Relaxed surfaces of Sr3BiN (P63/mmc)

Miller indices refer to the conventional cell with roughly a = 7.3 Å, c = 6.3 Å. A slab's termination, or an adsorbate's site, needn't be the most stable one. Unless it was free, the lattice is the bulk crystal's, which may come from another functional.

A (10-10) slab (4 Bi, 4 N and 12 Sr atoms), relaxed in r2SCAN:
20
Lattice="6.3756 0 0 0 7.3302 0 0 0 25.9803" pbc="T T F"
Sr 1.594 0 7.875
Bi 1.594 3.665 7.921
Sr 4.782 1.815 8.896
Sr 4.782 5.515 8.896
N 3.21 0 9.73
N 6.354 0 9.73
Sr 1.594 1.694 10.775
Sr 1.594 5.636 10.775
Sr 4.782 0 11.736
Bi 4.782 3.665 11.987
Bi 1.594 0 13.993
Sr 1.594 3.665 14.245
Sr 4.782 1.971 15.205
Sr 4.782 5.359 15.205
N 0.022 3.665 16.25
N 3.166 3.665 16.25
Sr 1.594 1.85 17.084
Sr 1.594 5.48 17.084
Bi 4.782 0 18.06
Sr 4.782 3.665 18.105

A (11-20) slab (6 Bi, 6 N and 18 Sr atoms), relaxed in r2SCAN:
30
Lattice="6.3756 0 0 0 12.6964 0 0 0 26.1095" pbc="T T F"
Sr 1.594 1.162 7.869
Sr 4.782 11.535 7.869
N 0 0 9.274
N 3.188 0 9.274
Sr 4.782 2.051 9.548
Sr 1.594 10.645 9.548
Bi 1.594 4.013 9.605
Bi 4.782 8.683 9.605
Sr 1.594 0.954 11.146
Sr 4.782 11.742 11.146
Sr 4.782 5.43 11.288
Sr 1.594 7.267 11.288
Bi 4.782 2.044 13.055
Sr 1.594 4.373 13.055
N 0 6.348 13.055
N 3.188 6.348 13.055
Sr 4.782 8.323 13.055
Bi 1.594 10.652 13.055
Sr 4.782 5.43 14.822
Sr 1.594 7.267 14.822
Sr 1.594 0.954 14.963
Sr 4.782 11.742 14.963
Bi 1.594 4.013 16.505
Bi 4.782 8.683 16.505
Sr 4.782 2.051 16.561
Sr 1.594 10.645 16.561
N 0 0 16.836
N 3.188 0 16.836
Sr 1.594 1.162 18.241
Sr 4.782 11.535 18.241

A (21-30) slab (10 Bi, 10 N and 30 Sr atoms), relaxed in r2SCAN:
50
Lattice="6.3756 0 0 0 19.394 0 0 0 28.6846" pbc="T T F"
Sr 1.594 0.893 7.83
Sr 4.782 18.011 8.293
Bi 1.594 4.1 8.935
Sr 4.782 2.055 9.294
N 0.001 0.054 9.446
N 3.187 0.054 9.446
Sr 1.594 7.619 10.117
Sr 1.594 17.463 10.117
Sr 4.782 5.565 10.461
Bi 4.782 15.559 10.53
Sr 1.594 1.334 11.095
Bi 1.594 10.921 11.374
Sr 4.782 18.843 11.493
Sr 4.782 8.984 11.701
N 3.208 6.936 11.846
N 6.356 6.936 11.846
Sr 1.594 5.027 12.276
Sr 1.594 14.421 12.431
Bi 4.782 2.797 12.775
Sr 4.782 12.629 12.758
Sr 1.594 8.194 13.405
Bi 1.594 18.155 13.509
Sr 4.782 6.285 13.728
Sr 4.782 15.804 13.993
N 0 13.853 14.342
N 3.188 13.853 14.342
Sr 1.594 11.901 14.691
Sr 1.594 2.027 14.957
Bi 4.782 9.551 15.175
Sr 4.782 0.118 15.279
Bi 1.594 5.514 15.91
Sr 1.594 15.076 15.926
Sr 4.782 13.285 16.253
Sr 4.782 3.285 16.408
N 0.02 1.376 16.838
N 3.168 1.376 16.838
Sr 1.594 18.721 16.983
Sr 1.594 8.863 17.191
Bi 4.782 16.785 17.311
Sr 4.782 6.978 17.59
Sr 1.594 2.747 18.224
Bi 1.594 12.147 18.155
Sr 4.782 0.692 18.567
Sr 4.782 10.243 18.568
N -0.001 8.258 19.239
N 3.188 8.258 19.239
Sr 1.594 6.257 19.39
Bi 4.782 4.212 19.749
Sr 1.594 9.694 20.392
Sr 4.782 7.419 20.854

A (10-11) slab (6 Bi, 6 N and 18 Sr atoms), relaxed in r2SCAN with the first 12 atoms held:
30
Lattice="7.3302 0 0 3.6651 8.9971 0 0 0 28.8955" pbc="T T F"
Sr 5.355 4.92 12.199
Sr 9.306 4.92 12.199
N 3.665 6.738 12.632
Sr 5.355 8.556 13.065
Sr 9.306 8.556 13.065
Bi 3.665 2.623 14.506
Sr 7.33 2.506 14.623
N 0 0 14.881
Sr 3.665 6.491 15.139
Bi 7.33 6.375 15.256
Sr 1.69 0.441 16.697
Sr 5.641 0.441 16.697
Sr 3.676 0.156 7.386
N 3.668 2.24 8.17
Sr 1.946 3.842 8.641
Sr 5.386 3.844 8.643
Bi 7.33 7.001 9.954
Sr 3.665 7.07 10.145
N 3.664 4.51 10.281
Sr 3.665 1.879 10.651
Bi 7.33 1.946 10.88
N 7.322 2.278 17.165
Sr 5.56 4.061 17.413
Sr 8.916 4.121 17.82
Bi 3.591 7.028 18.74
Sr 7.291 6.965 19.344
Bi 3.621 1.681 19.462
N 6.837 4.556 19.506
Sr 7.23 1.956 19.663
Sr 4.783 4.593 20.724
